Relaxed crystal structures

Mg2NiRu3Sb2 (P-4m2), relaxed in r2SCAN:
{"group": "P-4m2", "cell": {"a": 4.403, "c": 6.219}, "sites": [["Ni", "1a", 0, 0, 0], ["Ru", "1b", 0.5, 0.5, 0], ["Ru", "1c", 0.5, 0.5, 0.5], ["Ru", "1d", 0, 0, 0.5], ["Mg", "2g", 0, 0.5, 0.2472], ["Sb", "2g", 0, 0.5, 0.747]]}

Mg3Ru4Sb3 (I4/mmm), relaxed in r2SCAN:
{"group": "I4/mmm", "cell": {"a": 4.365, "c": 18.776}, "sites": [["Mg", "2a", 0, 0, 0], ["Mg", "4e", 0, 0, 0.3239], ["Ru", "8g", 0, 0.5, 0.0859], ["Sb", "2b", 0, 0, 0.5], ["Sb", "4e", 0, 0, 0.1678]]}

Mg2Ru4SnSb (P4/mmm), relaxed in r2SCAN:
{"group": "P4/mmm", "cell": {"a": 4.431, "c": 6.276}, "sites": [["Sn", "1a", 0, 0, 0], ["Mg", "1c", 0.5, 0.5, 0], ["Mg", "1b", 0, 0, 0.5], ["Sb", "1d", 0.5, 0.5, 0.5], ["Ru", "4i", 0, 0.5, 0.2538]]}

Mg2Ru5Sn3 (R-3m), relaxed in r2SCAN:
{"group": "R-3m", "cell": {"a": 4.463, "c": 27.326}, "sites": [["Sn", "3a", 0, 0, 0], ["Sn", "6c", 0, 0, 0.2038], ["Mg", "6c", 0, 0, 0.4003], ["Ru", "6c", 0, 0, 0.1023], ["Ru", "6c", 0, 0, 0.3014], ["Ru", "3b", 0, 0, 0.5]]}

Mg2Ru5Sn3 (P4/mmm), relaxed in r2SCAN:
{"group": "P4/mmm", "cell": {"a": 3.189, "c": 15.594}, "sites": [["Sn", "1a", 0, 0, 0], ["Mg", "2g", 0, 0, 0.1983], ["Sn", "2g", 0, 0, 0.3948], ["Ru", "2h", 0.5, 0.5, 0.0973], ["Ru", "2h", 0.5, 0.5, 0.301], ["Ru", "1d", 0.5, 0.5, 0.5]]}

Mg2Ru5Sn2Sb (R-3m), relaxed in r2SCAN:
{"group": "R-3m", "cell": {"a": 4.448, "c": 27.298}, "sites": [["Sb", "3a", 0, 0, 0], ["Sn", "6c", 0, 0, 0.2037], ["Mg", "6c", 0, 0, 0.4011], ["Ru", "6c", 0, 0, 0.1007], ["Ru", "6c", 0, 0, 0.3023], ["Ru", "3b", 0, 0, 0.5]]}

Mg2Ru4SnSb (R-3m), relaxed in r2SCAN:
{"group": "R-3m", "cell": {"a": 4.434, "c": 21.722}, "sites": [["Sb", "3a", 0, 0, 0], ["Sn", "3b", 0, 0, 0.5], ["Mg", "6c", 0, 0, 0.2485], ["Ru", "6c", 0, 0, 0.1234], ["Ru", "6c", 0, 0, 0.3734]]}

Mg2Ru5Sn3 (C2/m), relaxed in r2SCAN:
{"group": "C2/m", "cell": {"a": 13.461, "b": 4.453, "c": 5.47, "beta": 106.02}, "sites": [["Sn", "2a", 0, 0, 0], ["Sn", "4i", 0.1995, 0, 0.7746], ["Mg", "4i", 0.4039, 0, 0.5994], ["Ru", "2c", 0, 0, 0.5], ["Ru", "4i", 0.1985, 0, 0.283], ["Ru", "4i", 0.3951, 0, 0.0938]]}

Mg2Ru5Sn2Sb (C2/m), relaxed in r2SCAN:
{"group": "C2/m", "cell": {"a": 13.426, "b": 4.45, "c": 5.459, "beta": 105.94}, "sites": [["Sb", "2a", 0, 0, 0], ["Sn", "4i", 0.2012, 0, 0.775], ["Mg", "4i", 0.403, 0, 0.5927], ["Ru", "2c", 0, 0, 0.5], ["Ru", "4i", 0.1964, 0, 0.2802], ["Ru", "4i", 0.3979, 0, 0.0916]]}

Mg2Ru5Sn2Sb (Cm), relaxed in r2SCAN:
{"group": "Cm", "cell": {"a": 13.448, "b": 4.446, "c": 5.474, "beta": 106.13}, "sites": [["Sn", "2a", 0, 0, 0], ["Sb", "2a", 0.2009, 0, 0.7728], ["Sn", "2a", 0.8031, 0, 0.2302], ["Mg", "2a", 0.4071, 0, 0.5977], ["Mg", "2a", 0.596, 0, 0.391], ["Ru", "2a", 0.0039, 0, 0.5028], ["Ru", "2a", 0.1998, 0, 0.2838], ["Ru", "2a", 0.8003, 0, 0.7158], ["Ru", "2a", 0.3936, 0, 0.0884], ["Ru", "2a", 0.6086, 0, 0.9011]]}

Mg2Ru5Sn3 (I4/m), relaxed in r2SCAN:
{"group": "I4/m", "cell": {"a": 9.973, "c": 6.322}, "sites": [["Sn", "2a", 0, 0, 0], ["Sn", "2b", 0, 0, 0.5], ["Sn", "8h", 0.307, 0.1032, 0], ["Mg", "8h", 0.2019, 0.3995, 0], ["Ru", "16i", 0.0986, 0.1976, 0.2438], ["Ru", "4d", 0, 0.5, 0.25]]}

Mg2Ru5Sn3 (P63/mmc), relaxed in r2SCAN:
{"group": "P6_3/mmc", "cell": {"a": 4.459, "c": 18.958}, "sites": [["Ru", "2a", 0, 0, 0], ["Sn", "4f", "1/3", "2/3", 0.0482], ["Ru", "4f", "1/3", "2/3", 0.5982], ["Mg", "4e", 0, 0, 0.1467], ["Ru", "4f", "1/3", "2/3", 0.1879], ["Sn", "2d", "1/3", "2/3", 0.75]]}
